Relaxed crystal structures

K2Li2SiO4 (P-1), relaxed in r2SCAN:
{"group": "P-1", "cell": {"a": 5.371, "b": 5.559, "c": 8.338, "alpha": 83.03, "beta": 73.35, "gamma": 83.76}, "sites": [["K", "2i", 0.0231, 0.1508, 0.2597], ["K", "2i", 0.2884, 0.7266, 0.0243], ["Li", "2i", 0.1962, 0.5954, 0.4191], ["Li", "2i", 0.4254, 0.1873, 0.4379], ["Si", "2i", 0.3509, 0.3104, 0.7313], ["O", "2i", 0.1336, 0.3587, 0.6221], ["O", "2i", 0.2267, 0.1999, 0.9223], ["O", "2i", 0.4094, 0.8709, 0.3784], ["O", "2i", 0.5095, 0.4398, 0.271]]}

Li2Sr2BeO4 (P-1), relaxed in r2SCAN:
{"group": "P-1", "cell": {"a": 5.153, "b": 5.506, "c": 7.926, "alpha": 80.18, "beta": 69.5, "gamma": 81.27}, "sites": [["Sr", "2i", 0.0079, 0.1901, 0.2962], ["Sr", "2i", 0.2791, 0.7447, 0.0364], ["Li", "2i", 0.2191, 0.585, 0.4101], ["Li", "2i", 0.4154, 0.1962, 0.4641], ["Be", "2i", 0.344, 0.3084, 0.7541], ["O", "2i", 0.1094, 0.3566, 0.6494], ["O", "2i", 0.2183, 0.1984, 0.9728], ["O", "2i", 0.3726, 0.8838, 0.3784], ["O", "2i", 0.521, 0.4275, 0.25]]}

Li2SrCa2O4 (R-3m), relaxed in r2SCAN:
{"group": "R-3m", "cell": {"a": 3.436, "c": 33.53}, "sites": [["Sr", "3a", 0, 0, 0], ["Ca", "6c", 0, 0, 0.4204], ["Li", "6c", 0, 0, 0.185], ["O", "6c", 0, 0, 0.2872], ["O", "6c", 0, 0, 0.1276]]}

Li2Ca2MgO4 (R-3m), relaxed in r2SCAN:
{"group": "R-3m", "cell": {"a": 3.25, "c": 32.017}, "sites": [["Mg", "3a", 0, 0, 0], ["Ca", "6c", 0, 0, 0.4141], ["Li", "6c", 0, 0, 0.1867], ["O", "6c", 0, 0, 0.2967], ["O", "6c", 0, 0, 0.1251]]}

Li2Ca2BeO4 (C2/m), relaxed in r2SCAN:
{"group": "C2/m", "cell": {"a": 11.224, "b": 6.644, "c": 5.255, "beta": 90.71}, "sites": [["Ca", "2a", 0, 0, 0], ["Ca", "2b", 0, 0.5, 0], ["Ca", "4e", 0.25, 0.25, 0], ["Be", "4i", 0.1733, 0, 0.6061], ["Li", "8j", 0.4031, 0.2307, 0.59], ["O", "4i", 0.1616, 0, 0.3049], ["O", "4i", 0.3167, 0, 0.743], ["O", "8j", 0.0891, 0.2207, 0.7459]]}

Li2SrCa2O4 (R3m), relaxed in r2SCAN:
{"group": "R3m", "cell": {"a": 3.435, "c": 33.566}, "sites": [["Ca", "3a", 0, 0, 0], ["Ca", "3a", 0, 0, 0.5849], ["Sr", "3a", 0, 0, 0.4204], ["Li", "3a", 0, 0, 0.1903], ["Li", "3a", 0, 0, 0.8205], ["O", "3a", 0, 0, 0.7076], ["O", "3a", 0, 0, 0.1329], ["O", "3a", 0, 0, 0.2924], ["O", "3a", 0, 0, 0.8777]]}

Li2SrCa2O4 (R-3m), relaxed in r2SCAN:
{"group": "R-3m", "cell": {"a": 3.433, "c": 67.105}, "sites": [["Sr", "6c", 0, 0, 0.2283], ["Ca", "6c", 0, 0, 0.3538], ["Ca", "6c", 0, 0, 0.0614], ["Li", "6c", 0, 0, 0.157], ["Li", "6c", 0, 0, 0.4716], ["O", "3a", 0, 0, 0], ["O", "3b", 0, 0, 0.5], ["O", "6c", 0, 0, 0.2924], ["O", "6c", 0, 0, 0.4152], ["O", "6c", 0, 0, 0.128]]}

Li2SrCa2O4 (P63/mmc), relaxed in r2SCAN:
{"group": "P6_3/mmc", "cell": {"a": 3.411, "c": 22.518}, "sites": [["Sr", "2c", "1/3", "2/3", 0.25], ["Ca", "4e", 0, 0, 0.119], ["Li", "4f", "1/3", "2/3", 0.9726], ["O", "4f", "1/3", "2/3", 0.0583], ["O", "4f", "1/3", "2/3", 0.68]]}
